Relaxed structures from a DFT study of the etch step (*Ge)2(*SiH)GeH + H2O(g) → (*Ge)2(*SiH)Ge(OH) + H2(g) (H2O replacing H) on Si0.5Ge0.5(100)-(2×1), with one H on each dimer atom

They can include metastable forms and reference structures, such as a clean host or a free molecule. Learned potentials proposed many of the starting structures, and made any amorphous part.

A slab (Ge28H26OSi28), relaxed in r2SCAN+rVV10 with the first 32 atoms held:
83
Lattice="11.0667 0 0 0 11.0667 0 0 0 25" pbc="T T F"
H 3.598 0.842 6.015
H 9.121 0.841 6.005
H 4.704 1.916 6.021
H 10.257 1.954 6.036
H 0.807 3.582 6.037
H 6.372 3.599 6.016
H 1.93 4.685 6.029
H 7.483 4.721 6.046
H 9.133 6.326 6.044
H 3.584 6.371 6
H 4.724 7.489 6.036
H 10.237 7.505 6.044
H 0.831 9.102 6.049
H 6.342 9.119 6.042
H 1.928 10.234 6.016
H 7.467 10.225 6.018
Ge 2.767 0 6.959
Ge 8.3 0 6.959
Si 0 2.767 6.959
Ge 5.533 2.767 6.959
Ge 2.767 5.533 6.959
Si 8.3 5.533 6.959
Si 0 8.3 6.959
Si 5.533 8.3 6.959
Si 1.383 1.383 8.343
Ge 6.917 1.383 8.343
Si 4.15 4.15 8.343
Ge 9.683 4.15 8.343
Si 1.383 6.917 8.343
Si 6.917 6.917 8.343
Ge 4.15 9.683 8.343
Ge 9.683 9.683 8.343
Si 2.724 2.807 9.673
Si 0.05 5.514 9.704
Ge 5.533 5.534 9.72
Ge 2.752 8.279 9.742
Si 8.259 8.303 9.688
Si 5.551 11.046 9.715
Ge 11.065 0.045 9.76
Ge 8.333 2.739 9.787
Ge 4.117 1.383 10.981
Ge 9.668 6.905 10.989
Si 1.367 4.127 11.134
Si 6.934 4.164 11.056
Si 1.391 9.699 11.058
Si 9.713 1.393 11.23
Ge 4.163 6.92 11.22
Ge 6.912 9.669 11.17
Ge 5.534 2.776 12.358
Si 8.281 5.544 12.353
Ge 11.04 8.338 12.374
Si 2.769 11.055 12.352
Si 0.038 2.758 12.577
Ge 2.725 5.496 12.612
Si 5.543 8.305 12.638
Ge 8.347 11.053 12.646
Si 1.457 1.279 13.82
Ge 9.639 4.24 13.844
Si 6.996 6.84 13.842
Si 4.081 9.77 13.831
Ge 6.828 1.436 13.923
Ge 4.224 4.078 13.938
Ge 1.283 6.99 13.921
Si 9.777 9.614 13.946
Si 4.984 0.465 15.091
Ge 3.251 2.185 15.138
Ge 7.769 3.334 15.137
Si 6.058 5.084 15.106
Si 10.526 6.048 15.133
Ge 8.8 7.776 15.132
Ge 2.268 8.875 15.121
Si 0.516 10.591 15.088
H 5.333 0.049 16.489
H 5.721 5.487 16.503
H 10.87 5.64 16.526
H 0.211 11.013 16.483
H 2.834 2.519 16.579
H 8.177 2.993 16.59
H 8.365 8.113 16.565
H 2.679 8.528 16.562
O 8.406 10.999 16.596
H 8.448 0.883 16.751
H 7.482 10.778 16.754

A slab (Ge28H26OSi28), relaxed in r2SCAN+rVV10 with the first 32 atoms held:
83
Lattice="11.0667 0 0 0 11.0667 0 0 0 25" pbc="T T F"
H 3.598 0.842 6.015
H 9.121 0.841 6.005
H 4.704 1.916 6.021
H 10.257 1.954 6.036
H 0.807 3.582 6.037
H 6.372 3.599 6.016
H 1.93 4.685 6.029
H 7.483 4.721 6.046
H 9.133 6.326 6.044
H 3.584 6.371 6
H 4.724 7.489 6.036
H 10.237 7.505 6.044
H 0.831 9.102 6.049
H 6.342 9.119 6.042
H 1.928 10.234 6.016
H 7.467 10.225 6.018
Ge 2.767 0 6.959
Ge 8.3 0 6.959
Si 0 2.767 6.959
Ge 5.533 2.767 6.959
Ge 2.767 5.533 6.959
Si 8.3 5.533 6.959
Si 0 8.3 6.959
Si 5.533 8.3 6.959
Si 1.383 1.383 8.343
Ge 6.917 1.383 8.343
Si 4.15 4.15 8.343
Ge 9.683 4.15 8.343
Si 1.383 6.917 8.343
Si 6.917 6.917 8.343
Ge 4.15 9.683 8.343
Ge 9.683 9.683 8.343
Si 2.727 2.806 9.675
Si 0.052 5.513 9.703
Ge 5.533 5.532 9.721
Ge 2.754 8.277 9.741
Si 8.258 8.304 9.688
Si 5.55 11.048 9.715
Ge 11.063 0.046 9.759
Ge 8.331 2.741 9.786
Ge 4.121 1.386 10.989
Ge 9.664 6.899 10.984
Si 1.37 4.127 11.135
Si 6.933 4.163 11.061
Si 1.395 9.701 11.051
Si 9.712 1.398 11.228
Ge 4.164 6.918 11.221
Ge 6.906 9.668 11.171
Ge 5.538 2.777 12.374
Si 8.281 5.544 12.355
Ge 11.052 8.325 12.358
Si 2.767 11.055 12.35
Si 0.033 2.767 12.574
Ge 2.733 5.49 12.618
Si 5.54 8.303 12.639
Ge 8.338 11.062 12.64
Si 1.45 1.283 13.81
Ge 9.628 4.234 13.847
Si 6.987 6.832 13.844
Si 4.08 9.772 13.831
Ge 6.835 1.446 13.949
Ge 1.285 6.986 13.922
Si 9.779 9.605 13.91
Ge 4.234 4.083 13.959
Si 4.987 0.456 15.101
Ge 3.249 2.174 15.126
Si 6.074 5.08 15.135
Si 10.523 6.047 15.126
Ge 8.798 7.779 15.116
Ge 2.264 8.876 15.118
Si 0.508 10.59 15.066
Ge 7.784 3.332 15.179
H 5.319 0.022 16.494
H 5.727 5.527 16.513
H 10.865 5.651 16.525
H 8.376 8.15 16.547
H 0.167 11.006 16.459
H 2.792 2.497 16.565
H 8.24 2.988 16.602
H 2.664 8.538 16.564
O 5.583 2.847 17.613
H 5.769 1.921 17.794
H 4.636 2.931 17.763

A slab (Ge28H26OSi28), relaxed in r2SCAN+rVV10 with the first 32 atoms held:
83
Lattice="11.0667 0 0 0 11.0667 0 0 0 25" pbc="T T F"
H 3.598 0.842 6.015
H 9.121 0.841 6.005
H 4.704 1.916 6.021
H 10.257 1.954 6.036
H 0.807 3.582 6.037
H 6.372 3.599 6.016
H 1.93 4.685 6.029
H 7.483 4.721 6.046
H 9.133 6.326 6.044
H 3.584 6.371 6
H 4.724 7.489 6.036
H 10.237 7.505 6.044
H 0.831 9.102 6.049
H 6.342 9.119 6.042
H 1.928 10.234 6.016
H 7.467 10.225 6.018
Ge 2.767 0 6.959
Ge 8.3 0 6.959
Si 0 2.767 6.959
Ge 5.533 2.767 6.959
Ge 2.767 5.533 6.959
Si 8.3 5.533 6.959
Si 0 8.3 6.959
Si 5.533 8.3 6.959
Si 1.383 1.383 8.343
Ge 6.917 1.383 8.343
Si 4.15 4.15 8.343
Ge 9.683 4.15 8.343
Si 1.383 6.917 8.343
Si 6.917 6.917 8.343
Ge 4.15 9.683 8.343
Ge 9.683 9.683 8.343
Si 2.727 2.806 9.674
Si 0.052 5.512 9.702
Ge 5.533 5.533 9.722
Ge 2.754 8.277 9.741
Si 8.258 8.305 9.687
Si 5.55 11.048 9.715
Ge 11.063 0.046 9.76
Ge 8.331 2.741 9.787
Ge 4.119 1.384 10.987
Ge 9.666 6.901 10.982
Si 1.37 4.127 11.134
Si 6.931 4.161 11.063
Si 1.396 9.702 11.053
Si 9.712 1.398 11.229
Ge 4.163 6.919 11.222
Ge 6.906 9.668 11.17
Ge 5.534 2.774 12.374
Si 8.281 5.545 12.351
Ge 11.053 8.325 12.359
Si 2.768 11.056 12.354
Si 0.039 2.762 12.574
Ge 2.733 5.489 12.618
Si 5.536 8.309 12.64
Ge 8.337 11.061 12.64
Si 1.461 1.29 13.817
Ge 9.64 4.241 13.839
Si 6.991 6.842 13.838
Si 4.084 9.782 13.837
Ge 6.82 1.431 13.947
Ge 1.288 6.989 13.923
Si 9.782 9.608 13.909
Ge 4.219 4.067 13.96
Si 4.983 0.456 15.132
Ge 7.786 3.328 15.145
Si 6.071 5.077 15.102
Si 10.526 6.051 15.127
Ge 8.801 7.782 15.116
Ge 2.267 8.879 15.118
Si 0.511 10.593 15.065
Ge 3.248 2.172 15.163
H 5.337 0.007 16.508
H 5.744 5.51 16.497
H 10.861 5.649 16.526
H 8.375 8.149 16.547
H 0.168 11.003 16.46
H 2.779 2.517 16.581
H 8.23 3.007 16.587
H 2.661 8.537 16.565
O 5.432 2.693 17.612
H 6.353 2.497 17.81
H 5.352 3.638 17.774

A slab (Ge28H26OSi28), relaxed in r2SCAN+rVV10 with the first 32 atoms held:
83
Lattice="11.0667 0 0 0 11.0667 0 0 0 25" pbc="T T F"
H 3.598 0.842 6.015
H 9.121 0.841 6.005
H 4.704 1.916 6.021
H 10.257 1.954 6.036
H 0.807 3.582 6.037
H 6.372 3.599 6.016
H 1.93 4.685 6.029
H 7.483 4.721 6.046
H 9.133 6.326 6.044
H 3.584 6.371 6
H 4.724 7.489 6.036
H 10.237 7.505 6.044
H 0.831 9.102 6.049
H 6.342 9.119 6.042
H 1.928 10.234 6.016
H 7.467 10.225 6.018
Ge 2.767 0 6.959
Ge 8.3 0 6.959
Si 0 2.767 6.959
Ge 5.533 2.767 6.959
Ge 2.767 5.533 6.959
Si 8.3 5.533 6.959
Si 0 8.3 6.959
Si 5.533 8.3 6.959
Si 1.383 1.383 8.343
Ge 6.917 1.383 8.343
Si 4.15 4.15 8.343
Ge 9.683 4.15 8.343
Si 1.383 6.917 8.343
Si 6.917 6.917 8.343
Ge 4.15 9.683 8.343
Ge 9.683 9.683 8.343
Si 2.724 2.806 9.675
Si 0.05 5.511 9.703
Ge 5.533 5.533 9.72
Ge 2.753 8.279 9.742
Si 8.259 8.303 9.687
Si 5.549 11.048 9.714
Ge 11.065 0.046 9.76
Ge 8.334 2.741 9.787
Ge 4.116 1.383 10.986
Ge 9.664 6.899 10.984
Si 1.364 4.124 11.137
Si 6.934 4.164 11.059
Si 1.397 9.703 11.057
Si 9.721 1.403 11.23
Ge 4.161 6.918 11.221
Ge 6.907 9.667 11.167
Ge 5.535 2.776 12.361
Si 8.28 5.544 12.357
Ge 11.054 8.322 12.359
Si 2.765 11.061 12.362
Si 0.038 2.764 12.593
Ge 2.727 5.487 12.613
Si 5.537 8.306 12.636
Ge 8.346 11.061 12.629
Si 1.463 1.294 13.838
Si 6.988 6.842 13.839
Si 4.085 9.775 13.832
Ge 6.829 1.433 13.924
Ge 4.221 4.071 13.945
Ge 9.636 4.244 13.856
Ge 1.283 6.979 13.924
Si 9.779 9.605 13.905
Si 5 0.452 15.107
Ge 7.762 3.334 15.138
Si 6.053 5.085 15.106
Si 10.52 6.057 15.141
Ge 8.796 7.785 15.116
Ge 2.276 8.862 15.116
Si 0.522 10.572 15.056
Ge 3.269 2.173 15.156
H 5.362 0.033 16.493
O 0.086 2.844 16.532
H 5.718 5.49 16.503
H 10.85 5.68 16.544
H 8.368 8.164 16.543
H 0.179 10.951 16.466
H 2.873 2.509 16.599
H 8.15 2.997 16.597
H 2.667 8.53 16.565
H 0.207 1.92 16.779
H 10.238 3.034 16.767

A slab (Ge28H24OSi28), relaxed in r2SCAN+rVV10 with the first 32 atoms held:
81
Lattice="11.0667 0 0 0 11.0667 0 0 0 25" pbc="T T F"
H 3.598 0.842 6.015
H 9.121 0.841 6.005
H 4.704 1.916 6.021
H 10.257 1.954 6.036
H 0.807 3.582 6.037
H 6.372 3.599 6.016
H 1.93 4.685 6.029
H 7.483 4.721 6.046
H 9.133 6.326 6.044
H 3.584 6.371 6
H 4.724 7.489 6.036
H 10.237 7.505 6.044
H 0.831 9.102 6.049
H 6.342 9.119 6.042
H 1.928 10.234 6.016
H 7.467 10.225 6.018
Ge 2.767 0 6.959
Ge 8.3 0 6.959
Si 0 2.767 6.959
Ge 5.533 2.767 6.959
Ge 2.767 5.533 6.959
Si 8.3 5.533 6.959
Si 0 8.3 6.959
Si 5.533 8.3 6.959
Si 1.383 1.383 8.343
Ge 6.917 1.383 8.343
Si 4.15 4.15 8.343
Ge 9.683 4.15 8.343
Si 1.383 6.917 8.343
Si 6.917 6.917 8.343
Ge 4.15 9.683 8.343
Ge 9.683 9.683 8.343
Si 2.727 2.806 9.674
Si 0.049 5.512 9.702
Ge 5.533 5.534 9.722
Ge 2.754 8.278 9.741
Si 8.258 8.301 9.687
Si 5.55 11.048 9.714
Ge 11.064 0.046 9.76
Ge 8.332 2.741 9.787
Ge 4.121 1.386 10.988
Ge 9.663 6.897 10.987
Si 1.369 4.128 11.131
Si 6.935 4.164 11.062
Si 1.395 9.702 11.054
Si 9.714 1.399 11.23
Ge 4.162 6.92 11.223
Ge 6.905 9.665 11.165
Ge 5.539 2.777 12.372
Si 8.278 5.542 12.364
Ge 11.052 8.324 12.359
Si 2.768 11.057 12.354
Si 0.04 2.766 12.575
Ge 2.725 5.493 12.613
Si 5.536 8.31 12.64
Ge 8.339 11.055 12.631
Si 1.459 1.289 13.818
Si 6.986 6.845 13.846
Si 4.077 9.777 13.838
Ge 6.826 1.421 13.939
Ge 4.218 4.079 13.947
Ge 9.645 4.237 13.855
Ge 1.281 6.987 13.925
Si 9.779 9.605 13.908
Si 4.986 0.454 15.116
Ge 3.255 2.179 15.147
Ge 7.752 3.345 15.145
Si 6.04 5.101 15.117
Si 10.524 6.053 15.14
Ge 8.798 7.783 15.124
Ge 2.262 8.875 15.122
Si 0.508 10.592 15.064
H 5.336 0.037 16.505
H 5.715 5.494 16.519
H 10.871 5.66 16.535
H 0.159 11.007 16.457
H 2.824 2.522 16.582
H 8.374 8.16 16.551
H 2.658 8.538 16.568
O 8.122 3.058 16.883
H 8.767 2.353 16.998

A slab (Ge28H24OSi28), relaxed in r2SCAN+rVV10 with the first 32 atoms held:
81
Lattice="11.0667 0 0 0 11.0667 0 0 0 25" pbc="T T F"
H 3.598 0.842 6.015
H 9.121 0.841 6.005
H 4.704 1.916 6.021
H 10.257 1.954 6.036
H 0.807 3.582 6.037
H 6.372 3.599 6.016
H 1.93 4.685 6.029
H 7.483 4.721 6.046
H 9.133 6.326 6.044
H 3.584 6.371 6
H 4.724 7.489 6.036
H 10.237 7.505 6.044
H 0.831 9.102 6.049
H 6.342 9.119 6.042
H 1.928 10.234 6.016
H 7.467 10.225 6.018
Ge 2.767 0 6.959
Ge 8.3 0 6.959
Si 0 2.767 6.959
Ge 5.533 2.767 6.959
Ge 2.767 5.533 6.959
Si 8.3 5.533 6.959
Si 0 8.3 6.959
Si 5.533 8.3 6.959
Si 1.383 1.383 8.343
Ge 6.917 1.383 8.343
Si 4.15 4.15 8.343
Ge 9.683 4.15 8.343
Si 1.383 6.917 8.343
Si 6.917 6.917 8.343
Ge 4.15 9.683 8.343
Ge 9.683 9.683 8.343
Si 2.727 2.806 9.674
Si 0.049 5.512 9.702
Ge 5.533 5.534 9.722
Ge 2.754 8.278 9.741
Si 8.258 8.301 9.687
Si 5.55 11.047 9.714
Ge 11.064 0.046 9.76
Ge 8.332 2.741 9.787
Ge 4.121 1.385 10.988
Ge 9.664 6.898 10.987
Si 1.368 4.127 11.13
Si 6.935 4.164 11.062
Si 1.395 9.702 11.055
Si 9.714 1.398 11.23
Ge 4.162 6.921 11.223
Ge 6.906 9.665 11.165
Ge 5.538 2.778 12.371
Si 8.278 5.544 12.363
Ge 11.052 8.325 12.361
Si 2.767 11.058 12.355
Si 0.042 2.764 12.575
Ge 2.722 5.494 12.612
Si 5.537 8.31 12.641
Ge 8.341 11.052 12.632
Si 1.456 1.286 13.821
Ge 9.651 4.242 13.85
Si 6.987 6.846 13.847
Si 4.076 9.775 13.837
Ge 6.828 1.421 13.935
Ge 4.217 4.08 13.945
Ge 1.282 6.988 13.926
Si 9.781 9.605 13.911
Si 4.985 0.457 15.11
Ge 3.253 2.181 15.145
Ge 7.779 3.336 15.13
Si 6.045 5.093 15.11
Si 10.526 6.054 15.143
Ge 8.799 7.783 15.125
Ge 2.26 8.877 15.122
Si 0.505 10.593 15.073
H 5.335 0.044 16.502
H 5.719 5.489 16.513
H 10.873 5.657 16.536
H 0.158 11.007 16.464
H 2.828 2.522 16.582
H 8.373 8.157 16.552
H 2.661 8.535 16.566
O 8.381 2.993 16.792
H 7.673 2.679 17.363

A slab (Ge28H24OSi28), relaxed in r2SCAN+rVV10 with the first 32 atoms held:
81
Lattice="11.0667 0 0 0 11.0667 0 0 0 25" pbc="T T F"
H 3.598 0.842 6.015
H 9.121 0.841 6.005
H 4.704 1.916 6.021
H 10.257 1.954 6.036
H 0.807 3.582 6.037
H 6.372 3.599 6.016
H 1.93 4.685 6.029
H 7.483 4.721 6.046
H 9.133 6.326 6.044
H 3.584 6.371 6
H 4.724 7.489 6.036
H 10.237 7.505 6.044
H 0.831 9.102 6.049
H 6.342 9.119 6.042
H 1.928 10.234 6.016
H 7.467 10.225 6.018
Ge 2.767 0 6.959
Ge 8.3 0 6.959
Si 0 2.767 6.959
Ge 5.533 2.767 6.959
Ge 2.767 5.533 6.959
Si 8.3 5.533 6.959
Si 0 8.3 6.959
Si 5.533 8.3 6.959
Si 1.383 1.383 8.343
Ge 6.917 1.383 8.343
Si 4.15 4.15 8.343
Ge 9.683 4.15 8.343
Si 1.383 6.917 8.343
Si 6.917 6.917 8.343
Ge 4.15 9.683 8.343
Ge 9.683 9.683 8.343
Si 2.727 2.806 9.674
Si 0.049 5.512 9.702
Ge 5.533 5.534 9.722
Ge 2.754 8.279 9.742
Si 8.258 8.301 9.686
Si 5.55 11.048 9.714
Ge 11.064 0.046 9.76
Ge 8.332 2.741 9.787
Ge 4.121 1.385 10.988
Ge 9.664 6.9 10.986
Si 1.368 4.127 11.131
Si 6.935 4.165 11.061
Si 1.395 9.702 11.056
Si 9.714 1.398 11.23
Ge 4.162 6.92 11.223
Ge 6.906 9.664 11.165
Ge 5.54 2.778 12.371
Si 8.278 5.546 12.36
Ge 11.051 8.325 12.361
Si 2.767 11.058 12.356
Si 0.041 2.763 12.576
Ge 2.723 5.493 12.613
Si 5.536 8.31 12.64
Ge 8.34 11.052 12.632
Si 1.456 1.286 13.822
Ge 9.65 4.245 13.846
Si 6.987 6.847 13.846
Si 4.075 9.774 13.837
Ge 6.828 1.421 13.935
Ge 4.218 4.079 13.945
Ge 1.281 6.986 13.926
Si 9.781 9.606 13.912
Si 4.985 0.455 15.11
Ge 3.254 2.18 15.145
Ge 7.782 3.337 15.127
Si 6.047 5.093 15.109
Si 10.524 6.053 15.143
Ge 8.798 7.783 15.125
Ge 2.259 8.875 15.122
Si 0.506 10.593 15.074
H 5.335 0.043 16.502
H 5.723 5.484 16.514
H 10.869 5.656 16.537
H 0.163 11.004 16.467
H 2.831 2.521 16.582
H 8.372 8.157 16.552
H 2.661 8.534 16.566
O 8.4 2.99 16.783
H 7.691 2.732 17.381
